Relaxed surfaces of TiBiSc3Te3Rh4 (P-43m)

Miller indices refer to the conventional cell with roughly a = 6.3 Å. A slab's termination, or an adsorbate's site, needn't be the most stable one. Unless it was free, the lattice is the bulk crystal's, which may come from another functional.

A (110) slab (3 Bi, 12 Rh, 9 Sc, 9 Te and 3 Ti atoms), relaxed in r2SCAN+rVV10 with the first 12 atoms held:
36
Lattice="6.244 0 0 0 8.8303 0 0 0 26.0595" pbc="T T F"
Rh 1.475 4.415 11.865
Te 0 2.208 11.987
Sc 3.122 2.208 11.987
Te 0 6.623 11.987
Sc 3.122 6.623 11.987
Rh 1.475 0 12.108
Ti 0 0 14.194
Te 3.122 0 14.194
Rh 4.769 2.086 14.194
Sc 0 4.415 14.194
Bi 3.122 4.415 14.194
Rh 4.769 6.744 14.194
Te 6.049 2.207 7.366
Te 6.049 6.623 7.366
Rh 1.487 0 7.722
Sc 2.957 2.19 7.716
Sc 2.957 6.64 7.716
Rh 1.381 4.415 7.859
Sc 0.037 0 9.731
Bi 3.177 0 9.833
Rh 4.728 2.328 9.796
Ti 0.003 4.415 9.759
Te 3.126 4.415 9.787
Rh 4.728 6.502 9.796
Rh 1.451 0 16.275
Te 0.025 2.189 16.371
Te 0.025 6.641 16.371
Sc 3.128 2.21 16.457
Rh 1.411 4.415 16.492
Sc 3.128 6.621 16.457
Rh 4.72 2.389 18.415
Ti 6.11 4.415 18.41
Rh 4.72 6.441 18.415
Sc 6.14 0 18.48
Bi 3.018 0 18.832
Te 2.914 4.415 18.825

A (110) slab (3 Bi, 12 Rh, 9 Sc, 9 Te and 3 Ti atoms), relaxed in r2SCAN+rVV10:
36
Lattice="6.244 0 0 0 8.8303 0 0 0 28.1455" pbc="T T F"
Te 5.863 6.716 7.256
Rh 1.24 4.705 7.835
Sc 2.842 6.622 7.815
Bi 3.1 0.1 9.545
Te 3.155 4.269 9.593
Sc 0.012 8.746 9.656
Rh 4.885 2.28 9.809
Ti 0.017 4.483 9.767
Rh 4.698 6.508 9.752
Sc 3.259 2.162 11.848
Rh 1.554 4.405 11.776
Te 0.147 2.173 11.866
Te 0.057 6.604 11.878
Sc 3.171 6.596 11.857
Rh 1.54 8.789 11.981
Rh 4.891 2.044 14.073
Sc 0.09 4.39 14.073
Bi 3.229 4.372 14.073
Rh 4.845 6.716 14.073
Ti 0.087 8.793 14.073
Te 3.204 8.801 14.073
Rh 1.54 8.789 16.165
Te 0.147 2.173 16.279
Sc 3.259 2.162 16.298
Te 0.057 6.604 16.267
Sc 3.171 6.596 16.289
Rh 1.554 4.405 16.37
Rh 4.885 2.28 18.337
Ti 0.017 4.483 18.379
Rh 4.698 6.508 18.393
Sc 0.012 8.746 18.489
Bi 3.1 0.1 18.6
Te 3.155 4.269 18.552
Rh 1.24 4.705 20.31
Sc 2.842 6.622 20.33
Te 5.863 6.716 20.889

A (100) slab (2 Bi, 8 Rh, 6 Sc, 6 Te and 2 Ti atoms), relaxed in r2SCAN+rVV10 with the first 10 atoms held:
24
Lattice="6.244 0 0 0 6.244 0 0 0 27.388" pbc="T T F"
Te 0 0 12.047
Sc 3.122 0 12.047
Sc 0 3.122 12.047
Bi 3.122 3.122 12.047
Rh 4.769 1.475 13.694
Rh 1.475 4.769 13.694
Ti 0 0 15.169
Te 3.122 0 15.169
Te 0 3.122 15.169
Sc 3.122 3.122 15.169
Rh 1.38 4.864 7.829
Te 3.273 0.159 8.775
Te 6.085 2.971 8.775
Sc 3.023 3.221 9.022
Ti 0.064 6.18 9.064
Rh 1.494 1.484 10.433
Rh 4.76 4.75 10.433
Rh 1.464 1.472 16.607
Rh 4.772 4.78 16.607
Sc 3.222 0.112 18.214
Sc 6.132 3.022 18.214
Bi 2.97 3.274 18.415
Te 0.135 6.109 18.379
Rh 4.726 1.518 19.524

A (210) slab (4 Bi, 16 Rh, 12 Sc, 12 Te and 4 Ti atoms), relaxed in r2SCAN+rVV10 with the first 18 atoms held:
48
Lattice="6.244 0 0 0 13.962 0 0 0 25.9158" pbc="T T F"
Rh 1.475 10.51 11.408
Rh 4.769 3.606 11.562
Ti 0 5.585 12.221
Te 3.122 5.585 12.221
Te 0 12.566 12.221
Sc 3.122 12.566 12.221
Rh 4.769 7.564 12.881
Rh 1.475 0.66 13.035
Te 0 2.792 13.618
Sc 3.122 2.792 13.618
Sc 0 9.773 13.618
Bi 3.122 9.773 13.618
Rh 1.475 4.925 14.2
Rh 4.769 11.983 14.354
Ti 0 0 15.014
Te 3.122 0 15.014
Te 0 6.981 15.014
Sc 3.122 6.981 15.014
Te 5.872 0.118 7.814
Rh 1.156 11.925 7.756
Bi 2.952 6.966 7.876
Sc 6.072 6.891 8.225
Sc 2.819 13.867 8.25
Rh 1.451 2.014 8.847
Rh 4.783 9.051 8.909
Te 6.156 4.181 9.315
Te 3.101 11.073 9.312
Sc 3.067 4.235 9.417
Ti 6.195 11.21 9.51
Rh 4.661 13.147 10.157
Rh 1.422 6.206 10.293
Sc 3.147 8.338 10.743
Sc 0.019 1.361 10.765
Bi 3.156 1.435 10.862
Te 0.045 8.385 10.854
Rh 4.705 2.01 15.638
Rh 1.393 9.081 15.774
Sc 6.199 4.162 16.381
Sc 3.072 11.117 16.369
Bi 3.048 4.23 16.547
Te 6.227 11.267 16.527
Rh 1.446 13.451 16.878
Rh 4.682 6.471 16.987
Sc 2.98 1.522 17.594
Ti 6.032 8.448 17.564
Te 6.088 1.459 17.946
Te 2.768 8.211 18.037
Rh 4.645 10.049 18.217

A (111) slab (3 Bi, 12 Rh, 9 Sc, 9 Te and 3 Ti atoms), relaxed in r2SCAN+rVV10 with the first 12 atoms held:
36
Lattice="8.8303 0 0 4.4152 7.6473 0 0 0 23.9124" pbc="T T F"
Te 2.208 1.275 11.055
Te 6.623 1.275 11.055
Te 4.415 5.098 11.055
Bi 8.83 5.098 11.055
Rh 4.415 2.549 11.807
Rh 8.83 2.409 12.006
Rh 6.501 6.443 12.006
Rh 11.159 6.443 12.006
Ti 0 0 12.857
Sc 4.415 0 12.857
Sc 2.208 3.824 12.857
Sc 6.623 3.824 12.857
Te 4.415 0.009 7.528
Te 2.215 3.819 7.528
Te 6.615 3.819 7.528
Bi 0 0 7.564
Rh 8.83 5.098 8.285
Rh 2.291 1.323 8.438
Rh 6.539 1.323 8.438
Rh 4.415 5.002 8.438
Ti 4.415 2.549 9.213
Sc 8.83 2.573 9.216
Sc 6.643 6.361 9.216
Sc 11.017 6.361 9.216
Bi 4.415 2.549 14.695
Te 8.83 2.535 14.666
Te 6.611 6.38 14.666
Te 11.05 6.38 14.666
Rh 0 0 15.418
Rh 6.751 3.898 15.581
Rh 10.91 3.898 15.581
Rh 8.83 7.499 15.581
Ti 8.83 5.098 16.267
Sc 2.185 1.262 16.403
Sc 6.645 1.262 16.403
Sc 4.415 5.124 16.403
